Relaxed structures from a DFT study of Mo(N(CH3)2)N adsorbed on Mo/N-terminated β-Mo2N(001)

They can include metastable forms and reference structures, such as a clean host or a free molecule. Learned potentials proposed many of the starting structures, and made any amorphous part.

A slab (C2H6Mo73N38), relaxed in rev-vdW-DF2 with the first 72 atoms held:
119
Lattice="12.0037 0 0 -3.0009 9.0027 0 0 0 30" pbc="T T F"
Mo 1.511 1.5 6
Mo 7.512 1.5 6
Mo -1.49 4.501 6
Mo 4.511 4.501 6
Mo 1.51 7.502 6
Mo 7.512 7.502 6
N 0.01 0 6.094
N 6.012 0 6.094
N 3.011 3.001 6.094
N 9.013 3.001 6.094
N 0.01 6.002 6.094
N 6.012 6.002 6.094
Mo 4.511 1.5 6.189
Mo 10.513 1.5 6.189
Mo 1.511 4.501 6.189
Mo 7.512 4.501 6.189
Mo -1.49 7.502 6.189
Mo 4.511 7.502 6.189
Mo 3.011 0 7.997
Mo 9.013 0 7.997
Mo 0.01 3.001 7.997
Mo 6.012 3.001 7.997
Mo 3.011 6.002 7.997
Mo 9.013 6.002 7.997
N 1.511 1.5 8.091
N 7.512 1.5 8.091
N -1.49 4.501 8.091
N 4.511 4.501 8.091
N 1.51 7.502 8.091
N 7.512 7.502 8.091
Mo 0.01 0 8.185
Mo 6.012 0 8.185
Mo 3.011 3.001 8.185
Mo 9.013 3.001 8.185
Mo 0.01 6.002 8.185
Mo 6.012 6.002 8.185
Mo 4.511 1.5 9.993
Mo 10.513 1.5 9.993
Mo 1.511 4.501 9.993
Mo 7.512 4.501 9.993
Mo -1.49 7.502 9.993
Mo 4.511 7.502 9.993
N 3.011 0 10.088
N 9.013 0 10.088
N 0.01 3.001 10.088
N 6.012 3.001 10.088
N 3.011 6.002 10.088
N 9.013 6.002 10.088
Mo 1.511 1.5 10.182
Mo 7.512 1.5 10.182
Mo -1.49 4.501 10.182
Mo 4.511 4.501 10.182
Mo 1.51 7.502 10.182
Mo 7.512 7.502 10.182
Mo 0.01 0 11.99
Mo 6.012 0 11.99
Mo 3.011 3.001 11.99
Mo 9.013 3.001 11.99
Mo 0.01 6.002 11.99
Mo 6.012 6.002 11.99
N 4.511 1.5 12.084
N 10.513 1.5 12.084
N 1.511 4.501 12.084
N 7.512 4.501 12.084
N -1.49 7.502 12.084
N 4.511 7.502 12.084
Mo 3.011 0 12.178
Mo 9.013 0 12.178
Mo 0.01 3.001 12.178
Mo 6.012 3.001 12.178
Mo 3.011 6.002 12.178
Mo 9.013 6.002 12.178
N 0.028 0.008 14.035
N 0.035 5.981 14.038
N 6.008 6.022 14.047
N 6.01 0 14.063
N 3.02 2.995 14.064
N 9.003 3.012 14.064
Mo -1.473 4.481 14.085
Mo 7.52 7.534 14.127
Mo 1.48 1.501 14.173
Mo 7.508 1.547 14.162
Mo 10.544 1.517 14.225
Mo 4.5 4.514 14.157
Mo 4.454 7.443 14.23
Mo -1.469 7.476 14.242
Mo 1.512 7.492 14.163
Mo 4.524 1.501 14.267
Mo 1.548 4.518 14.257
Mo 7.511 4.501 14.251
Mo 9.013 6.026 15.943
Mo 3.036 0.004 15.973
Mo 9.001 0.01 16.047
Mo 5.989 3.002 15.996
Mo 5.996 5.942 16.04
Mo 0.058 6.048 16.032
Mo 3.007 5.999 15.987
Mo 9.078 2.881 16.131
Mo -0.127 2.956 16.097
Mo 3.026 3.003 16.06
Mo -2.921 8.967 16.142
Mo 3.028 8.989 16.056
N -1.502 4.625 16.151
N 7.466 7.443 16.235
N 1.565 1.508 16.29
N 7.426 1.532 16.318
N 4.482 4.504 16.352
N 1.542 7.514 16.356
N 10.475 2.591 17.664
Mo 10.424 0.811 17.926
N -2.849 8.696 18.362
H 8.131 6.825 18.466
H -2.084 6.731 18.641
H 1.306 1.427 18.779
C 9.016 7.33 18.886
H -0.794 8.888 18.888
C 1.231 0.378 19.089
H 8.908 7.334 19.987
H 1.053 0.334 20.179

A slab (C2H6Mo73N38), relaxed in rev-vdW-DF2 with the first 72 atoms held:
119
Lattice="12.0037 0 0 -3.0009 9.0027 0 0 0 30" pbc="T T F"
Mo 1.511 1.5 6
Mo 7.512 1.5 6
Mo -1.49 4.501 6
Mo 4.511 4.501 6
Mo 1.51 7.502 6
Mo 7.512 7.502 6
N 0.01 0 6.094
N 6.012 0 6.094
N 3.011 3.001 6.094
N 9.013 3.001 6.094
N 0.01 6.002 6.094
N 6.012 6.002 6.094
Mo 4.511 1.5 6.189
Mo 10.513 1.5 6.189
Mo 1.511 4.501 6.189
Mo 7.512 4.501 6.189
Mo -1.49 7.502 6.189
Mo 4.511 7.502 6.189
Mo 3.011 0 7.997
Mo 9.013 0 7.997
Mo 0.01 3.001 7.997
Mo 6.012 3.001 7.997
Mo 3.011 6.002 7.997
Mo 9.013 6.002 7.997
N 1.511 1.5 8.091
N 7.512 1.5 8.091
N -1.49 4.501 8.091
N 4.511 4.501 8.091
N 1.51 7.502 8.091
N 7.512 7.502 8.091
Mo 0.01 0 8.185
Mo 6.012 0 8.185
Mo 3.011 3.001 8.185
Mo 9.013 3.001 8.185
Mo 0.01 6.002 8.185
Mo 6.012 6.002 8.185
Mo 4.511 1.5 9.993
Mo 10.513 1.5 9.993
Mo 1.511 4.501 9.993
Mo 7.512 4.501 9.993
Mo -1.49 7.502 9.993
Mo 4.511 7.502 9.993
N 3.011 0 10.088
N 9.013 0 10.088
N 0.01 3.001 10.088
N 6.012 3.001 10.088
N 3.011 6.002 10.088
N 9.013 6.002 10.088
Mo 1.511 1.5 10.182
Mo 7.512 1.5 10.182
Mo -1.49 4.501 10.182
Mo 4.511 4.501 10.182
Mo 1.51 7.502 10.182
Mo 7.512 7.502 10.182
Mo 0.01 0 11.99
Mo 6.012 0 11.99
Mo 3.011 3.001 11.99
Mo 9.013 3.001 11.99
Mo 0.01 6.002 11.99
Mo 6.012 6.002 11.99
N 4.511 1.5 12.084
N 10.513 1.5 12.084
N 1.511 4.501 12.084
N 7.512 4.501 12.084
N -1.49 7.502 12.084
N 4.511 7.502 12.084
Mo 3.011 0 12.178
Mo 9.013 0 12.178
Mo 0.01 3.001 12.178
Mo 6.012 3.001 12.178
Mo 3.011 6.002 12.178
Mo 9.013 6.002 12.178
N 3.01 3.003 14.028
N 6.028 5.992 14.048
N 3.018 8.993 14.025
Mo 1.519 1.521 14.114
N 9.013 2.995 14.055
Mo 4.503 4.483 14.119
N 0.001 6.012 14.052
N -2.992 9 14.051
Mo 7.488 1.488 14.153
Mo -1.501 4.509 14.161
Mo 1.512 4.505 14.25
Mo 7.561 4.532 14.239
Mo -1.533 7.459 14.238
Mo 1.517 7.532 14.158
Mo 7.523 7.492 14.164
Mo 4.514 1.5 14.25
Mo 10.522 1.501 14.263
Mo 4.515 7.482 14.264
Mo -0.009 2.997 15.971
Mo 9.046 3 16.05
Mo 0.016 5.968 16.041
Mo 3.024 5.995 15.973
Mo 6.022 6.018 16.042
Mo 9.019 5.995 15.987
Mo 6.039 8.994 15.975
Mo 9.003 8.984 16.048
Mo 3.099 0.101 16.091
Mo 5.914 2.895 16.093
N 1.453 1.498 16.236
Mo 3.025 2.987 16.197
N 4.536 4.539 16.244
Mo 3.032 8.976 16.152
N 7.574 1.487 16.258
N 1.503 7.449 16.271
N 7.53 7.482 16.349
N -1.495 4.51 16.353
Mo 4.495 1.482 17.893
N 3.269 2.753 18.171
N 3.018 8.991 18.403
H 7.54 1.442 18.705
H 1.592 7.439 18.702
H 3.3 6.916 18.844
H 5.091 8.747 18.864
C 7.251 0.446 19.062
C 2.586 7.744 19.054
H 7.11 0.491 20.157
H 2.546 7.875 20.151

A slab (C2H6Mo73N38), relaxed in rev-vdW-DF2 with the first 72 atoms held:
119
Lattice="12.0037 0 0 -3.0009 9.0027 0 0 0 30" pbc="T T F"
Mo 1.511 1.5 6
Mo 7.512 1.5 6
Mo -1.49 4.501 6
Mo 4.511 4.501 6
Mo 1.51 7.502 6
Mo 7.512 7.502 6
N 0.01 0 6.094
N 6.012 0 6.094
N 3.011 3.001 6.094
N 9.013 3.001 6.094
N 0.01 6.002 6.094
N 6.012 6.002 6.094
Mo 4.511 1.5 6.189
Mo 10.513 1.5 6.189
Mo 1.511 4.501 6.189
Mo 7.512 4.501 6.189
Mo -1.49 7.502 6.189
Mo 4.511 7.502 6.189
Mo 3.011 0 7.997
Mo 9.013 0 7.997
Mo 0.01 3.001 7.997
Mo 6.012 3.001 7.997
Mo 3.011 6.002 7.997
Mo 9.013 6.002 7.997
N 1.511 1.5 8.091
N 7.512 1.5 8.091
N -1.49 4.501 8.091
N 4.511 4.501 8.091
N 1.51 7.502 8.091
N 7.512 7.502 8.091
Mo 0.01 0 8.185
Mo 6.012 0 8.185
Mo 3.011 3.001 8.185
Mo 9.013 3.001 8.185
Mo 0.01 6.002 8.185
Mo 6.012 6.002 8.185
Mo 4.511 1.5 9.993
Mo 10.513 1.5 9.993
Mo 1.511 4.501 9.993
Mo 7.512 4.501 9.993
Mo -1.49 7.502 9.993
Mo 4.511 7.502 9.993
N 3.011 0 10.088
N 9.013 0 10.088
N 0.01 3.001 10.088
N 6.012 3.001 10.088
N 3.011 6.002 10.088
N 9.013 6.002 10.088
Mo 1.511 1.5 10.182
Mo 7.512 1.5 10.182
Mo -1.49 4.501 10.182
Mo 4.511 4.501 10.182
Mo 1.51 7.502 10.182
Mo 7.512 7.502 10.182
Mo 0.01 0 11.99
Mo 6.012 0 11.99
Mo 3.011 3.001 11.99
Mo 9.013 3.001 11.99
Mo 0.01 6.002 11.99
Mo 6.012 6.002 11.99
N 4.511 1.5 12.084
N 10.513 1.5 12.084
N 1.511 4.501 12.084
N 7.512 4.501 12.084
N -1.49 7.502 12.084
N 4.511 7.502 12.084
Mo 3.011 0 12.178
Mo 9.013 0 12.178
Mo 0.01 3.001 12.178
Mo 6.012 3.001 12.178
Mo 3.011 6.002 12.178
Mo 9.013 6.002 12.178
N 3.027 3.006 14.031
N 3.033 8.979 14.04
N 0.006 0.017 14.051
Mo 1.517 1.527 14.143
N 9.005 2.999 14.059
Mo -1.503 4.554 14.143
N 0.005 6.009 14.078
N 6.02 5.999 14.065
Mo 1.523 7.484 14.089
Mo 10.456 1.44 14.229
Mo 4.524 1.476 14.238
Mo 7.512 1.489 14.162
Mo 1.542 4.514 14.239
Mo 4.483 4.514 14.163
Mo 7.499 7.518 14.163
Mo 7.529 4.511 14.264
Mo -1.492 7.497 14.253
Mo 4.554 7.531 14.256
Mo 3 0.03 15.963
Mo 6.043 0.062 16.037
Mo -0.019 2.991 15.999
Mo 6.03 3.003 15.983
Mo 9.004 6.007 15.992
Mo 6.001 8.997 15.99
Mo 9.013 8.951 16.041
Mo 3.115 2.985 16.094
Mo 9.023 2.996 16.05
Mo 0.087 5.868 16.149
Mo 2.892 5.943 16.12
Mo 6.018 6.002 16.059
N 1.498 7.625 16.15
N 1.489 1.466 16.285
N 4.58 4.506 16.319
N 10.432 4.528 16.306
N 7.543 1.515 16.353
N 7.49 7.513 16.352
N 1.509 5.594 17.669
Mo 1.446 3.781 17.872
H 1.336 0.884 18.835
N 1.48 2.845 19.592
C 1.393 1.411 19.798
H 2.283 1.04 20.342
H 0.497 1.149 20.393
H 1.645 4.666 20.646
C 1.585 3.586 20.84
H 2.49 3.283 21.4
H 0.708 3.396 21.487

A slab (C2H6Mo73N38), relaxed in rev-vdW-DF2 with the first 72 atoms held:
119
Lattice="12.0037 0 0 -3.0009 9.0027 0 0 0 30" pbc="T T F"
Mo 1.511 1.5 6
Mo 7.512 1.5 6
Mo -1.49 4.501 6
Mo 4.511 4.501 6
Mo 1.51 7.502 6
Mo 7.512 7.502 6
N 0.01 0 6.094
N 6.012 0 6.094
N 3.011 3.001 6.094
N 9.013 3.001 6.094
N 0.01 6.002 6.094
N 6.012 6.002 6.094
Mo 4.511 1.5 6.189
Mo 10.513 1.5 6.189
Mo 1.511 4.501 6.189
Mo 7.512 4.501 6.189
Mo -1.49 7.502 6.189
Mo 4.511 7.502 6.189
Mo 3.011 0 7.997
Mo 9.013 0 7.997
Mo 0.01 3.001 7.997
Mo 6.012 3.001 7.997
Mo 3.011 6.002 7.997
Mo 9.013 6.002 7.997
N 1.511 1.5 8.091
N 7.512 1.5 8.091
N -1.49 4.501 8.091
N 4.511 4.501 8.091
N 1.51 7.502 8.091
N 7.512 7.502 8.091
Mo 0.01 0 8.185
Mo 6.012 0 8.185
Mo 3.011 3.001 8.185
Mo 9.013 3.001 8.185
Mo 0.01 6.002 8.185
Mo 6.012 6.002 8.185
Mo 4.511 1.5 9.993
Mo 10.513 1.5 9.993
Mo 1.511 4.501 9.993
Mo 7.512 4.501 9.993
Mo -1.49 7.502 9.993
Mo 4.511 7.502 9.993
N 3.011 0 10.088
N 9.013 0 10.088
N 0.01 3.001 10.088
N 6.012 3.001 10.088
N 3.011 6.002 10.088
N 9.013 6.002 10.088
Mo 1.511 1.5 10.182
Mo 7.512 1.5 10.182
Mo -1.49 4.501 10.182
Mo 4.511 4.501 10.182
Mo 1.51 7.502 10.182
Mo 7.512 7.502 10.182
Mo 0.01 0 11.99
Mo 6.012 0 11.99
Mo 3.011 3.001 11.99
Mo 9.013 3.001 11.99
Mo 0.01 6.002 11.99
Mo 6.012 6.002 11.99
N 4.511 1.5 12.084
N 10.513 1.5 12.084
N 1.511 4.501 12.084
N 7.512 4.501 12.084
N -1.49 7.502 12.084
N 4.511 7.502 12.084
Mo 3.011 0 12.178
Mo 9.013 0 12.178
Mo 0.01 3.001 12.178
Mo 6.012 3.001 12.178
Mo 3.011 6.002 12.178
Mo 9.013 6.002 12.178
N 5.999 0.009 14.044
N 2.995 3.02 14.048
N 9.026 2.979 14.05
N 6.025 5.991 14.045
Mo 7.495 1.489 14.146
Mo 4.538 4.503 14.127
N 0.008 6.005 14.051
Mo 1.507 7.532 14.125
Mo 7.51 7.481 14.149
N -2.991 8.999 14.054
Mo 1.495 1.511 14.155
Mo 4.51 1.521 14.249
Mo -1.48 4.492 14.153
Mo 1.455 4.459 14.25
Mo 4.514 7.504 14.24
Mo 10.553 1.528 14.266
Mo 7.509 4.476 14.251
Mo -1.489 7.503 14.259
Mo 0.06 0.013 16.048
Mo 3.012 0.008 15.978
Mo 0.013 3.007 15.982
Mo 3.022 2.967 16.037
Mo 6.021 3.003 15.981
Mo 9.017 3.054 16.04
Mo -0.023 6.005 16.044
Mo 9.017 6.005 15.979
Mo 9.042 0.017 16.093
Mo 2.995 5.996 16.139
Mo 5.915 6.078 16.105
Mo 3.101 8.913 16.103
N 1.508 1.523 16.35
N 7.52 1.548 16.258
N 4.533 4.442 16.262
N -1.477 4.5 16.348
N 1.443 7.541 16.258
N 7.575 7.486 16.256
Mo 4.506 7.496 17.837
N 3.241 6.238 18.079
N 6.011 8.99 18.364
H 7.606 1.56 18.656
H 7.543 7.546 18.67
H 11.085 0.248 18.82
H 9.325 2.052 18.819
C 8.59 1.237 19.015
C 7.248 8.542 19.021
H 8.54 1.101 20.111
H 7.11 8.506 20.117

A slab (C2H6Mo73N38), relaxed in rev-vdW-DF2 with the first 72 atoms held:
119
Lattice="12.0037 0 0 -3.0009 9.0027 0 0 0 30" pbc="T T F"
Mo 1.511 1.5 6
Mo 7.512 1.5 6
Mo -1.49 4.501 6
Mo 4.511 4.501 6
Mo 1.51 7.502 6
Mo 7.512 7.502 6
N 0.01 0 6.094
N 6.012 0 6.094
N 3.011 3.001 6.094
N 9.013 3.001 6.094
N 0.01 6.002 6.094
N 6.012 6.002 6.094
Mo 4.511 1.5 6.189
Mo 10.513 1.5 6.189
Mo 1.511 4.501 6.189
Mo 7.512 4.501 6.189
Mo -1.49 7.502 6.189
Mo 4.511 7.502 6.189
Mo 3.011 0 7.997
Mo 9.013 0 7.997
Mo 0.01 3.001 7.997
Mo 6.012 3.001 7.997
Mo 3.011 6.002 7.997
Mo 9.013 6.002 7.997
N 1.511 1.5 8.091
N 7.512 1.5 8.091
N -1.49 4.501 8.091
N 4.511 4.501 8.091
N 1.51 7.502 8.091
N 7.512 7.502 8.091
Mo 0.01 0 8.185
Mo 6.012 0 8.185
Mo 3.011 3.001 8.185
Mo 9.013 3.001 8.185
Mo 0.01 6.002 8.185
Mo 6.012 6.002 8.185
Mo 4.511 1.5 9.993
Mo 10.513 1.5 9.993
Mo 1.511 4.501 9.993
Mo 7.512 4.501 9.993
Mo -1.49 7.502 9.993
Mo 4.511 7.502 9.993
N 3.011 0 10.088
N 9.013 0 10.088
N 0.01 3.001 10.088
N 6.012 3.001 10.088
N 3.011 6.002 10.088
N 9.013 6.002 10.088
Mo 1.511 1.5 10.182
Mo 7.512 1.5 10.182
Mo -1.49 4.501 10.182
Mo 4.511 4.501 10.182
Mo 1.51 7.502 10.182
Mo 7.512 7.502 10.182
Mo 0.01 0 11.99
Mo 6.012 0 11.99
Mo 3.011 3.001 11.99
Mo 9.013 3.001 11.99
Mo 0.01 6.002 11.99
Mo 6.012 6.002 11.99
N 4.511 1.5 12.084
N 10.513 1.5 12.084
N 1.511 4.501 12.084
N 7.512 4.501 12.084
N -1.49 7.502 12.084
N 4.511 7.502 12.084
Mo 3.011 0 12.178
Mo 9.013 0 12.178
Mo 0.01 3.001 12.178
Mo 6.012 3.001 12.178
Mo 3.011 6.002 12.178
Mo 9.013 6.002 12.178
N 3.012 3.02 14.031
N 9.006 3.003 14.046
N 0.013 0.011 14.053
Mo 1.518 1.524 14.144
Mo 7.501 1.505 14.098
N -0.01 6.016 14.056
N 6.023 5.997 14.063
Mo 1.547 7.51 14.14
N 3.016 9 14.078
Mo 4.519 1.531 14.238
Mo 1.49 4.526 14.239
Mo 4.536 4.462 14.165
Mo 10.503 4.499 14.162
Mo -1.558 7.455 14.231
Mo 7.537 7.482 14.162
Mo 10.509 1.501 14.255
Mo 7.548 4.533 14.254
Mo 4.504 7.498 14.257
Mo 0.008 2.998 15.985
Mo 9.062 3.044 16.044
Mo 0.016 5.993 16.046
Mo 3.016 6.028 15.993
Mo 9.011 5.992 15.992
Mo -0.011 8.988 16.004
Mo 6.038 8.976 15.965
Mo 8.958 9.001 16.046
Mo 5.959 2.874 16.122
Mo 3.015 3.106 16.094
Mo 5.989 6.018 16.054
Mo 5.881 0.079 16.151
N 7.65 1.472 16.161
N 1.446 1.514 16.275
N 4.534 4.555 16.332
N 1.514 7.436 16.306
N -1.474 4.529 16.351
N 7.527 7.466 16.352
N 5.604 1.494 17.668
Mo 3.789 1.435 17.879
H 0.892 1.34 18.835
N 2.851 1.478 19.598
C 1.416 1.399 19.799
H 1.048 2.294 20.337
H 1.147 0.507 20.397
H 4.67 1.641 20.654
C 3.59 1.583 20.846
H 3.288 2.489 21.404
H 3.397 0.707 21.494
